Relaxed structures from a DFT study of interstitial H near the interface of Hf0.5Zr0.5O2/SiO2 on Si(001)

They can include metastable forms and reference structures, such as a clean host or a free molecule. Learned potentials proposed many of the starting structures, and made any amorphous part.

A periodic cell (H5Hf17O130Si122Zr16, charge -1), relaxed in r2SCAN:
290
Lattice="10.8885 0 0 0 10.8885 0 1.0861 -0.355 38.0228" pbc="T T T"
O 2.826 2.77 0.113
O 8.289 8.152 0.165
Si 4.008 3.892 0.279
Si 9.436 9.305 0.252
Si 1.572 1.767 0.412
Si 1.98 7.087 0.381
Si 4.071 9.426 0.397
Si 7.18 7.006 0.487
Si 7.485 1.836 0.567
Si 9.152 3.615 0.589
Si 0.213 8.186 1.533
Si 2.802 0.088 1.602
Si 5.646 2.82 1.643
Si 8.46 0.058 1.702
Si 3.006 5.501 1.713
Si 5.603 8.234 1.717
Si 0.074 2.804 1.834
Si 8.285 5.423 1.786
Si 4.24 1.419 2.964
Si 9.754 6.836 2.988
Si 1.499 9.573 2.987
Si 6.999 9.616 3.022
Si 6.897 4.146 3.147
Si 1.53 4.199 3.053
Si 4.316 6.848 3.114
Si 9.757 1.337 3.178
Si 8.364 8.214 4.344
Si 5.597 0.066 4.367
Si 8.318 2.745 4.425
Si 2.893 2.781 4.359
Si 0.185 5.529 4.424
Si 2.881 8.23 4.372
Si 0.224 -0.009 4.48
Si 5.614 5.512 4.521
Si 4.248 9.588 5.748
Si 1.569 1.42 5.773
Si 6.945 1.404 5.765
Si 4.213 4.125 5.783
Si 9.699 4.135 5.757
Si 1.533 6.887 5.767
Si 7.017 6.896 5.784
Si 9.69 9.543 5.773
Si 8.32 0.038 7.101
Si 2.91 0.063 7.138
Si 5.597 2.773 7.117
Si 11.064 2.773 7.122
Si 2.873 5.514 7.121
Si 8.355 5.508 7.125
Si 5.619 8.241 7.131
Si 11.045 8.2 7.135
Si 6.963 4.149 8.449
Si 4.273 1.422 8.503
Si 9.673 1.406 8.462
Si 1.523 4.162 8.485
Si 4.247 6.855 8.482
Si 9.698 6.851 8.517
Si 1.515 9.573 8.462
Si 6.984 9.597 8.503
Si 11.009 0.01 9.809
Si 2.918 2.825 9.824
Si 8.3 2.784 9.804
Si 5.622 5.494 9.834
Si 2.879 8.229 9.827
Si 5.643 0.084 9.864
Si 11.046 5.49 9.873
Si 8.326 8.214 9.868
Si 1.513 1.416 11.049
Si 6.981 1.472 11.239
Si 9.639 4.124 11.186
Si 4.287 4.162 11.245
Si 1.5 6.89 11.211
Si 6.935 6.866 11.218
Si 4.289 9.564 11.163
Si 9.636 9.598 11.256
Si 2.923 0.125 12.377
Si 11.01 2.672 12.422
Si 2.915 5.57 12.542
Si 8.203 0.019 12.617
Si 8.299 5.502 12.572
Si 11.024 8.237 12.61
Si 5.645 8.27 12.601
Si 5.64 2.807 12.668
Si 1.564 4.031 13.645
Si 1.632 9.656 13.745
Si 4.272 1.311 13.911
Si 9.711 1.306 13.881
Si 9.701 6.798 13.963
Si 4.179 6.964 13.979
Si 6.997 4.196 14.07
Si 7.081 9.432 14.075
Si 2.629 2.515 15.036
Si 10.982 5.139 15.008
Si 5.16 10.384 15.132
Si 0.513 0.222 15.164
Si 8.736 2.97 15.169
Si 3.278 8.829 15.182
Si 5.752 5.872 15.299
O 1.507 1.456 15.594
O 9.962 3.975 15.63
O 6.728 7.144 15.695
Si 8.355 7.042 15.859
H 0.849 5.767 16.12
O 3.102 3.316 16.383
H 8.437 5.64 16.363
H 5.381 -0.068 16.547
O 8.209 2.221 16.534
O 11.209 10.301 16.597
O 5.135 5.419 16.746
O 2.496 8.695 16.668
O 8.909 7.936 17.128
Si 1.311 9.404 17.533
Si 2.676 3.35 17.935
Si 7.928 2.741 18.029
O 6.55 3.589 17.966
O 1.155 3.92 18.108
Si 5.363 4.668 18.138
O 10.248 5.912 18.141
Si 9.894 7.476 18.324
O 11.271 8.31 18.29
O 9.301 3.483 18.532
O 2.775 1.872 18.562
O 3.891 4.183 18.645
Si 10.618 4.444 18.697
O 2.011 10.269 18.718
O 7.539 1.53 19.012
O 5.954 5.611 19.33
Si 2.138 0.768 19.529
O 9.103 7.697 19.752
O 0.648 1.314 19.928
O 6.749 10.09 20.026
Si 7.614 0.568 20.289
O 10.841 4.638 20.288
O 9.208 0.264 20.489
Si 6.411 5.22 20.832
O 3.006 0.596 20.885
Si 10.475 1.042 21.09
O 7.874 4.596 21.111
Si 9.257 7.999 21.327
Hf 6.054 8.81 21.328
O 5.334 4.169 21.483
O 6.399 6.682 21.557
O 7.149 1.227 21.687
O 3.304 5.766 21.723
O 10.398 9.004 21.677
Zr 9.77 4.465 21.859
O 10.074 2.401 21.956
O 4.201 8.243 21.962
O 7.895 8.574 22.11
O 2.889 3.152 22.196
Si 3.935 4.367 22.237
O 9.42 6.607 22.198
O 1.597 7.699 22.201
O 11.165 0.314 22.372
Si 3.064 7.19 22.431
O 5.481 10.267 22.611
Hf 3.179 1.061 22.788
O 11.343 4.8 23.206
Zr 0.752 9.248 23.188
O 2.653 9.985 23.323
Zr 7.615 6.63 23.399
Hf 6.632 0.859 23.567
O 4.932 1.93 23.602
O 1.657 1.833 23.811
O 3.884 4.581 23.904
O 6.493 5 23.88
Hf 10.489 1.558 23.987
O 8.894 4.863 24.01
O 8.461 1.965 24.064
O 3.376 7.192 24.106
O 5.912 7.602 24.136
Hf 1.891 3.838 24.238
Zr 4.489 9.201 24.174
O 11.52 7.84 24.743
Zr 10.465 6.034 24.792
O 10.668 10.637 24.797
O 8.758 7.465 24.864
O 6.293 10.155 24.932
Hf 5.065 5.92 25.049
O 3.757 0.327 25.145
Zr 7.554 3.61 25.09
O 11.026 3.076 25.318
O 1.426 5.478 25.532
O 6.608 1.679 25.587
Zr 4.566 2.206 25.78
O 2.736 3.029 25.984
O 5.62 4.025 26.005
Hf 2.186 7.319 26.085
O 3.742 8.763 26.099
O 6.738 6.272 26.384
O 3.8 6.038 26.586
O 8.659 9.75 26.598
O 9.819 5.997 26.68
Zr 6.861 -0.244 26.816
O 1.489 0.786 26.93
Hf 8.331 7.583 26.858
O 1.298 9.124 26.946
Hf 10.561 10.443 26.851
O 8.027 3.746 26.995
Zr 3.058 10.472 26.981
O 9.958 1.469 27.126
Hf 0.951 2.724 27.22
O 4.744 0.895 27.424
O 6.537 8.802 27.634
Zr 6.52 4.925 27.964
O 1.918 6.873 28.123
O 9.982 7.924 28.125
O 7.313 1.135 28.258
O 10.418 3.921 28.279
O 2.256 3.762 28.411
Hf 8.908 2.505 28.477
O 4.917 3.666 28.523
Zr 3.381 5.466 28.58
O 8.048 6.175 28.626
Hf 9.98 5.859 28.838
O 5.233 6.408 28.938
O 10.627 10.337 28.943
O 2.795 9.702 28.973
Zr 0.844 8.512 29.071
Zr 5.626 1.881 29.278
O 0.917 1.863 29.438
O 7.311 3.461 29.486
Hf 5.786 8.337 29.468
O 5.431 10.475 29.736
O 3.74 1.499 29.967
O 11.092 6.924 30.215
Hf 2.357 2.951 30.294
O 9.268 1.879 30.372
O 2.917 5.09 30.47
O 7.393 8.201 30.459
Hf 3.629 10.364 30.61
Zr 10.893 0.486 30.683
O 9.549 4.682 30.806
O 4.429 8.473 30.984
O 0.907 9.361 30.993
O 5.837 2.523 31.334
Zr 7.92 3.255 31.501
O 1.979 0.864 31.687
O 1.04 3.68 31.73
Si 10.572 4.51 32.035
Si 7.714 8.41 32.028
O 7.072 4.968 32.147
O 3.484 3.354 32.17
Hf 11.166 7.863 32.238
O 2.395 7.216 32.345
O 9.174 7.847 32.292
O 9.881 0.118 32.401
O 7.47 9.961 32.391
Si 4.83 2.601 32.612
Zr 2.51 5.176 32.571
O 7.785 1.707 32.726
O 11.221 5.813 32.721
O 3.218 9.841 32.784
O 6.502 7.611 32.855
Si 8.399 0.252 33.027
O 4.283 1.11 32.991
O 4.73 5.956 33.048
Hf 4.059 7.958 33.045
Si 2.763 0.48 33.084
O 9.743 3.605 33.138
Si 6.377 5.958 33.185
O 5.436 3.34 33.932
O 11.192 8.74 34.012
O 1.926 0.788 34.393
O 2.429 5.229 34.529
O 8.227 0.073 34.645
O 7.188 5.843 34.591
Si 9.969 3.453 34.803
O 3.406 7.644 34.901
O 11.496 2.895 35.126
O 8.771 2.524 35.321
O 9.251 7.486 35.311
O 3.47 2.568 35.393
O 9.633 4.93 35.353
Si 10.741 8.17 35.446
Si 1.944 1.973 35.517
Si 5.096 2.829 35.463
Si 2.432 6.492 35.544
Si 7.788 1.265 35.649
O 6.177 1.597 35.608
Si 8.484 6.078 35.557
O 11.81 7.013 35.817
O 5.421 3.848 36.69
O 10.787 9.265 36.671
O 1.847 1.294 36.98
O 2.854 5.922 37.001
O 8.138 0.816 37.145
O 7.859 6.018 37.05
H 5.797 9.641 37.201
H 10.712 3.673 37.273
O 4.07 7.939 37.941

A periodic cell (H5Hf17O130Si122Zr16, charge -1), relaxed in r2SCAN:
290
Lattice="10.8885 0 0 0 10.8885 0 1.0861 -0.355 38.0228" pbc="T T T"
O 2.861 2.753 0.121
O 8.327 8.134 0.175
Si 4.04 3.879 0.284
Si 9.469 9.293 0.257
Si 1.604 1.753 0.418
Si 2.018 7.074 0.384
Si 4.116 9.409 0.412
Si 7.215 6.992 0.497
Si 7.521 1.822 0.573
Si 9.194 3.601 0.598
Si 0.253 8.177 1.536
Si 2.842 0.075 1.609
Si 5.684 2.809 1.648
Si 8.497 0.044 1.712
Si 3.042 5.488 1.721
Si 5.646 8.22 1.738
Si 0.115 2.791 1.849
Si 8.326 5.41 1.793
Si 4.284 1.406 2.972
Si 9.799 6.825 2.992
Si 1.542 9.558 2.995
Si 7.046 9.599 3.044
Si 1.572 4.184 3.07
Si 4.357 6.83 3.128
Si 9.798 1.319 3.19
Si 6.941 4.13 3.155
Si 5.642 0.056 4.38
Si 8.362 2.731 4.437
Si 2.942 2.766 4.375
Si 0.227 5.524 4.436
Si 2.924 8.216 4.383
Si 8.418 8.195 4.366
Si 0.272 -0.024 4.491
Si 5.661 5.494 4.533
Si 1.62 1.401 5.786
Si 6.991 1.392 5.783
Si 4.265 4.109 5.802
Si 9.745 4.124 5.766
Si 1.581 6.876 5.784
Si 7.073 6.866 5.801
Si 9.748 9.527 5.794
Si 4.296 9.573 5.759
Si 8.375 0.029 7.113
Si 0.231 2.769 7.122
Si 5.648 2.759 7.145
Si 2.925 5.502 7.135
Si 5.676 8.223 7.131
Si 2.964 0.047 7.159
Si 8.401 5.473 7.16
Si 0.217 8.189 7.166
Si 4.323 1.407 8.531
Si 9.728 1.413 8.46
Si 1.583 4.143 8.497
Si 7.005 4.116 8.508
Si 4.313 6.84 8.486
Si 9.756 6.824 8.531
Si 1.582 9.564 8.501
Si 7.039 9.577 8.503
Si 11.071 0.044 9.809
Si 2.97 8.208 9.85
Si 5.707 0.058 9.875
Si 8.365 2.747 9.857
Si 2.973 2.815 9.857
Si 5.648 5.476 9.875
Si 11.112 5.467 9.886
Si 8.373 8.19 9.864
Si 1.561 1.431 11.097
Si 9.705 4.114 11.213
Si 1.608 6.845 11.204
Si 6.995 6.84 11.234
Si 4.366 9.564 11.202
Si 9.715 9.585 11.2
Si 7.037 1.402 11.292
Si 4.32 4.143 11.31
Si 2.984 0.126 12.401
Si 11.084 2.711 12.489
Si 11.123 8.242 12.492
Si 2.914 5.51 12.643
Si 8.376 5.512 12.588
Si 5.685 8.206 12.644
Si 8.324 -0.051 12.651
Si 5.719 2.786 12.695
Si 1.69 9.618 13.723
Si 1.425 4.155 13.848
Si 9.785 1.27 13.881
Si 4.283 1.364 13.932
Si 9.799 6.894 13.873
Si 4.248 6.916 14.035
Si 7.105 4.156 14.086
Si 7.026 9.502 14.162
Si 2.595 2.562 15.049
Si 0.577 0.187 15.144
Si 8.773 2.847 15.214
Si 10.647 5.248 15.242
Si 3.295 8.783 15.206
Si 5.1 10.429 15.218
Si 5.866 5.803 15.313
Si 8.285 7.836 15.444
O 1.587 1.387 15.601
O 10.098 3.693 15.673
H 9.233 5.722 15.812
O 6.971 6.915 15.76
H 0.674 5.92 16.199
O 3.093 3.304 16.42
H 5.361 -0.038 16.627
O 8.146 2.118 16.55
O 11.21 10.259 16.558
O 5.138 5.423 16.73
O 2.506 8.672 16.683
O 8.933 8.078 16.96
Si 1.295 9.375 17.523
O 6.506 3.573 17.924
Si 7.876 2.717 18.022
Si 2.618 3.386 17.954
O 1.102 3.993 18.091
Si 5.331 4.663 18.125
O 10.059 5.934 18.172
Si 9.801 7.528 18.215
O 11.237 8.275 18.247
O 9.249 3.469 18.504
O 2.688 1.916 18.61
O 3.851 4.214 18.647
Si 10.538 4.475 18.672
O 1.974 10.272 18.699
O 7.465 1.543 19.038
O 5.94 5.593 19.316
Si 2.071 0.765 19.532
O 8.998 7.815 19.643
O 11.456 1.271 19.924
O 6.655 10.106 20.022
Si 7.538 0.569 20.3
O 10.789 4.635 20.264
O 9.128 0.246 20.495
Si 6.38 5.211 20.823
O 2.933 0.585 20.893
Si 10.399 1.023 21.09
O 7.833 4.57 21.106
Si 9.2 8.022 21.235
Hf 6.002 8.813 21.33
O 5.299 4.165 21.477
O 6.365 6.682 21.536
O 10.382 8.971 21.614
O 7.088 1.229 21.699
O 3.271 5.759 21.718
Zr 9.734 4.465 21.841
O 10.027 2.395 21.948
O 4.152 8.242 21.957
O 9.343 6.61 22.088
O 7.86 8.598 22.071
O 2.862 3.146 22.203
Si 3.906 4.363 22.235
O 1.555 7.677 22.207
O 11.07 0.288 22.379
Si 3.026 7.18 22.429
O 5.414 10.279 22.615
Hf 3.15 1.044 22.793
O 11.314 4.803 23.194
Zr 0.695 9.229 23.166
O 2.593 9.974 23.326
Zr 7.598 6.641 23.365
Hf 6.589 0.856 23.578
O 4.899 1.939 23.615
O 1.612 1.818 23.789
O 3.856 4.585 23.9
O 6.472 5.013 23.866
Hf 10.446 1.549 23.984
O 8.869 4.877 23.985
O 8.422 1.969 24.061
O 3.347 7.189 24.104
O 5.885 7.609 24.109
Hf 1.86 3.827 24.219
Zr 4.446 9.197 24.17
O 11.487 7.829 24.74
Zr 10.444 6.019 24.795
O 8.738 7.462 24.843
O 10.631 10.631 24.8
O 6.262 10.147 24.933
Hf 5.045 5.925 25.035
O 3.727 0.321 25.134
Zr 7.527 3.617 25.075
O 10.997 3.077 25.308
O 1.405 5.468 25.527
O 6.582 1.677 25.592
Zr 4.542 2.208 25.783
O 2.705 3.019 25.968
O 5.597 4.027 25.989
Hf 2.16 7.313 26.077
O 3.717 8.756 26.097
O 6.717 6.272 26.375
O 3.78 6.035 26.578
O 8.632 9.746 26.595
O 9.79 5.989 26.677
Hf 8.309 7.58 26.844
Hf 10.537 10.438 26.847
Zr 6.831 10.637 26.815
O 1.465 0.783 26.928
O 1.274 9.119 26.941
O 8.005 3.743 26.983
Zr 3.033 10.467 26.976
O 9.939 1.466 27.122
Hf 0.929 2.722 27.209
O 4.721 0.883 27.419
O 6.519 8.791 27.631
Zr 6.5 4.922 27.953
O 1.893 6.865 28.117
O 9.961 7.918 28.117
O 7.294 1.13 28.254
O 10.397 3.919 28.275
O 2.241 3.754 28.404
Hf 8.885 2.503 28.469
O 4.901 3.651 28.506
Zr 3.358 5.463 28.569
O 8.025 6.172 28.622
Hf 9.956 5.857 28.835
O 5.214 6.398 28.934
O 10.607 10.331 28.944
O 2.775 9.695 28.967
Zr 11.712 8.509 29.066
Zr 5.611 1.875 29.274
O 0.906 1.859 29.44
O 7.295 3.461 29.482
Hf 5.777 8.325 29.468
O 5.416 10.462 29.729
O 3.729 1.491 29.968
O 11.073 6.922 30.212
Hf 2.348 2.946 30.29
O 9.252 1.875 30.364
O 2.908 5.082 30.465
O 7.384 8.196 30.464
Hf 3.614 10.353 30.604
Zr 10.883 0.483 30.679
O 9.541 4.675 30.811
O 4.419 8.463 30.98
O 0.901 9.357 30.989
O 5.831 2.516 31.332
Zr 7.912 3.249 31.497
O 1.972 0.857 31.691
O 1.036 3.676 31.73
Si 10.568 4.503 32.037
Si 7.709 8.409 32.031
O 3.483 3.35 32.17
O 7.073 4.963 32.156
Hf 11.162 7.858 32.236
O 2.393 7.209 32.344
O 9.17 7.851 32.297
O 9.876 0.116 32.401
O 7.463 9.96 32.394
Si 4.827 2.594 32.613
Zr 2.507 5.17 32.569
O 7.782 1.707 32.73
O 11.217 5.808 32.72
O 3.216 9.835 32.782
O 6.501 7.608 32.861
Si 8.395 0.25 33.029
O 4.28 1.105 32.994
Hf 4.058 7.952 33.043
Si 2.76 0.474 33.084
O 9.749 3.596 33.145
O 4.733 5.951 33.054
Si 6.38 5.955 33.194
O 5.44 3.328 33.934
O 11.201 8.727 34.015
O 1.934 0.78 34.401
O 2.431 5.223 34.528
O 8.233 0.068 34.648
O 7.195 5.842 34.599
Si 9.979 3.445 34.808
O 3.41 7.64 34.901
O 11.507 2.886 35.136
O 8.783 2.516 35.33
O 9.262 7.478 35.32
O 3.481 2.561 35.402
O 9.642 4.921 35.36
Si 1.956 1.964 35.525
Si 5.108 2.821 35.468
Si 2.442 6.485 35.546
Si 10.754 8.16 35.452
O 6.19 1.59 35.619
Si 8.494 6.071 35.564
Si 7.801 1.256 35.658
O 11.821 7.003 35.828
O 5.439 3.842 36.693
O 10.807 9.257 36.675
O 1.869 1.285 36.99
O 2.879 5.918 37.001
O 7.877 6.011 37.062
O 8.161 0.806 37.153
H 5.847 9.623 37.218
H 10.76 3.661 37.285
O 4.12 7.918 37.951

A periodic cell (H5Hf17O130Si122Zr16, charge +1), relaxed in r2SCAN:
290
Lattice="10.8885 0 0 0 10.8885 0 1.0861 -0.355 38.0228" pbc="T T T"
O 2.846 2.748 0.161
O 8.31 8.133 0.219
Si 4.026 3.874 0.289
Si 9.456 9.286 0.266
Si 1.584 1.748 0.418
Si 2.002 7.064 0.382
Si 4.101 9.406 0.418
Si 7.198 6.983 0.502
Si 7.507 1.816 0.569
Si 9.179 3.597 0.604
Si 0.238 8.164 1.544
Si 2.822 0.069 1.614
Si 8.48 0.039 1.718
Si 5.67 2.799 1.653
Si 3.025 5.48 1.727
Si 5.628 8.211 1.744
Si 8.307 5.399 1.803
Si 0.095 2.781 1.856
Si 4.266 1.396 2.975
Si 9.781 6.812 3
Si 1.524 9.548 2.999
Si 7.028 9.591 3.047
Si 1.554 4.176 3.072
Si 4.337 6.824 3.132
Si 9.777 1.314 3.198
Si 6.92 4.12 3.16
Si 5.622 0.045 4.384
Si 8.34 2.723 4.442
Si 2.922 2.756 4.375
Si 0.209 5.507 4.444
Si 2.905 8.208 4.388
Si 8.398 8.184 4.368
Si 0.251 -0.035 4.494
Si 5.64 5.485 4.536
Si 1.599 1.391 5.788
Si 6.973 1.379 5.785
Si 4.243 4.099 5.802
Si 9.722 4.11 5.775
Si 1.561 6.864 5.786
Si 7.051 6.856 5.805
Si 9.728 9.515 5.796
Si 4.276 9.562 5.764
Si 8.354 0.012 7.115
Si 5.628 2.748 7.138
Si 11.088 2.744 7.129
Si 2.902 5.489 7.137
Si 5.652 8.209 7.137
Si 2.94 0.036 7.162
Si 8.385 5.47 7.165
Si 11.086 8.178 7.168
Si 4.304 1.399 8.523
Si 9.708 1.374 8.479
Si 1.542 4.135 8.486
Si 6.989 4.102 8.498
Si 4.284 6.831 8.495
Si 9.733 6.828 8.544
Si 1.56 9.548 8.506
Si 7.018 9.562 8.507
Si 11.043 -0.005 9.842
Si 8.337 2.723 9.849
Si 2.927 2.799 9.825
Si 5.68 0.039 9.867
Si 5.641 5.468 9.862
Si 11.089 5.463 9.89
Si 2.94 8.199 9.863
Si 8.358 8.198 9.889
Si 1.555 1.393 11.083
Si 4.274 4.14 11.248
Si 9.679 4.089 11.195
Si 1.568 6.846 11.227
Si 6.974 6.838 11.236
Si 4.346 9.553 11.204
Si 7.016 1.375 11.281
Si 9.694 9.554 11.288
Si 2.957 0.096 12.414
Si 11.074 2.691 12.443
Si 5.595 2.712 12.608
Si 2.952 5.548 12.615
Si 8.366 5.492 12.575
Si 5.672 8.21 12.649
Si 11.097 8.187 12.606
Si 8.287 -0.033 12.713
Si 1.541 4.065 13.735
Si 1.678 9.609 13.768
Si 9.844 1.266 13.891
Si 6.789 4.289 13.868
Si 4.254 1.317 13.958
Si 9.729 6.828 13.981
Si 4.215 6.979 14.06
Si 6.989 9.493 14.194
H 7.621 3.36 14.836
Si 2.621 2.54 15.1
Si 10.975 5.214 15.11
Si 0.593 0.169 15.198
Si 3.271 8.81 15.268
Si 5.091 10.426 15.281
Si 9.034 2.757 15.414
Si 5.776 5.856 15.355
Si 8.236 7.861 15.504
O 1.539 1.429 15.628
O 9.892 4.08 15.734
O 7.053 6.769 15.787
H 0.877 5.836 16.191
O 3.062 3.344 16.435
O 11.215 10.267 16.604
H 5.37 -0.01 16.674
O 8.365 2.077 16.701
O 2.491 8.671 16.728
O 5.075 5.446 16.754
O 8.911 8.11 16.978
Si 1.292 9.382 17.596
O 6.585 3.63 17.745
Si 2.626 3.382 18
O 10.06 5.938 17.999
Si 7.911 2.772 18.124
O 1.115 4.018 18.122
Si 5.369 4.65 18.131
Si 9.788 7.524 18.234
O 11.223 8.267 18.258
O 2.677 1.891 18.586
O 9.278 3.526 18.587
O 3.908 4.156 18.658
Si 10.56 4.556 18.713
O 1.978 10.274 18.748
O 7.36 1.664 19.125
O 6.004 5.55 19.305
Si 2.086 0.776 19.589
O 8.993 7.758 19.645
O 0.587 1.295 19.948
O 6.641 10.153 20.029
Si 7.52 0.609 20.34
O 10.796 4.845 20.266
O 9.125 0.327 20.407
O 2.963 0.615 20.923
Si 6.407 5.243 20.851
Si 10.379 1.068 21.092
O 7.858 4.6 21.112
Si 9.216 8.048 21.24
Hf 6.001 8.869 21.376
O 5.313 4.205 21.484
O 6.386 6.733 21.509
O 10.42 8.999 21.526
O 3.284 5.79 21.711
O 7.125 1.231 21.759
O 10.035 2.461 21.916
Zr 9.757 4.518 21.875
O 4.149 8.277 21.924
O 9.358 6.658 22.114
O 7.886 8.651 22.064
O 2.893 3.169 22.215
O 1.558 7.704 22.198
Si 3.92 4.4 22.251
O 10.979 0.307 22.392
Si 3.032 7.214 22.423
O 5.385 10.339 22.643
Hf 3.187 1.077 22.848
O 11.335 4.835 23.196
Zr 0.687 9.251 23.153
O 2.571 10.003 23.326
Zr 7.61 6.697 23.385
Hf 6.594 0.883 23.643
O 4.925 1.997 23.66
O 1.603 1.84 23.767
O 3.858 4.636 23.906
O 6.486 5.068 23.855
Hf 10.443 1.572 24.01
O 8.885 4.909 23.971
O 8.427 2.01 24.071
O 3.355 7.235 24.096
O 5.888 7.664 24.083
Hf 1.872 3.849 24.234
Zr 4.429 9.238 24.193
O 11.492 7.855 24.729
O 10.636 -0.232 24.813
Zr 10.451 6.047 24.814
O 8.747 7.494 24.858
Hf 5.053 5.97 25.034
O 6.257 10.171 24.961
O 3.725 0.359 25.121
Zr 7.532 3.656 25.077
O 11.008 3.108 25.314
O 1.416 5.496 25.533
O 6.6 1.704 25.631
Zr 4.561 2.245 25.841
O 2.714 3.038 25.968
O 5.605 4.066 25.964
Hf 2.163 7.34 26.083
O 3.719 8.786 26.106
O 6.724 6.296 26.367
O 3.788 6.068 26.575
O 8.631 9.766 26.613
O 9.797 6.01 26.686
Zr 6.823 -0.244 26.855
O 1.465 0.807 26.931
Hf 8.311 7.605 26.867
O 1.27 9.137 26.946
Hf 10.533 10.461 26.861
O 8.01 3.768 26.983
Zr 3.024 10.49 26.99
O 9.94 1.493 27.125
Hf 0.926 2.743 27.223
O 4.729 0.869 27.428
O 6.528 8.788 27.649
Zr 6.5 4.937 27.949
O 1.898 6.885 28.121
O 9.959 7.933 28.137
O 7.303 1.14 28.278
O 10.398 3.94 28.286
O 4.913 3.621 28.446
O 2.249 3.764 28.407
Hf 8.885 2.523 28.48
Zr 3.35 5.479 28.566
O 8.021 6.189 28.623
Hf 9.953 5.873 28.855
O 5.213 6.391 28.937
O 2.77 9.717 28.97
O 10.608 10.35 28.951
Zr 11.711 8.526 29.077
Zr 5.619 1.885 29.29
O 0.905 1.876 29.443
O 7.291 3.482 29.488
Hf 5.778 8.32 29.484
O 5.419 10.46 29.732
O 3.735 1.502 29.976
O 11.078 6.936 30.225
Hf 2.349 2.955 30.299
O 9.253 1.897 30.374
O 2.924 5.088 30.465
O 7.381 8.19 30.481
Hf 3.619 10.362 30.609
Zr 10.882 0.5 30.689
O 9.536 4.696 30.822
O 4.413 8.466 30.987
O 0.898 9.373 30.998
O 5.829 2.535 31.341
Zr 7.91 3.266 31.506
O 1.971 0.875 31.697
O 1.035 3.698 31.73
Si 10.566 4.522 32.044
Si 7.706 8.42 32.046
O 3.476 3.36 32.183
O 7.072 4.976 32.172
Hf 11.158 7.873 32.245
O 9.168 7.866 32.319
O 9.873 0.129 32.407
O 2.39 7.224 32.355
O 7.457 9.974 32.394
Si 4.823 2.608 32.622
Zr 2.506 5.186 32.568
O 7.779 1.723 32.743
O 11.214 5.824 32.733
O 3.216 9.848 32.787
O 6.496 7.623 32.881
Si 8.39 0.263 33.03
O 4.279 1.12 33.009
Si 2.76 0.487 33.087
O 4.727 5.963 33.062
Hf 4.056 7.965 33.052
O 9.751 3.608 33.154
Si 6.374 5.968 33.204
O 5.433 3.341 33.947
O 11.202 8.732 34.034
O 1.932 0.789 34.407
O 2.423 5.224 34.533
O 7.186 5.85 34.615
O 8.229 0.074 34.651
Si 9.976 3.451 34.811
O 3.406 7.644 34.917
O 11.501 2.895 35.156
O 8.784 2.522 35.348
O 9.257 7.482 35.349
O 3.477 2.565 35.431
O 9.637 4.924 35.377
Si 1.95 1.97 35.527
Si 5.103 2.824 35.472
Si 2.437 6.485 35.546
Si 10.752 8.159 35.461
O 6.187 1.599 35.634
Si 8.488 6.073 35.569
Si 7.797 1.262 35.655
O 11.82 7.008 35.855
O 5.428 3.838 36.713
O 10.796 9.253 36.697
O 1.856 1.288 36.999
O 2.873 5.909 37.007
O 7.87 6.006 37.074
O 8.15 0.803 37.157
H 5.838 9.623 37.232
H 10.758 3.67 37.303
O 4.102 7.916 37.975
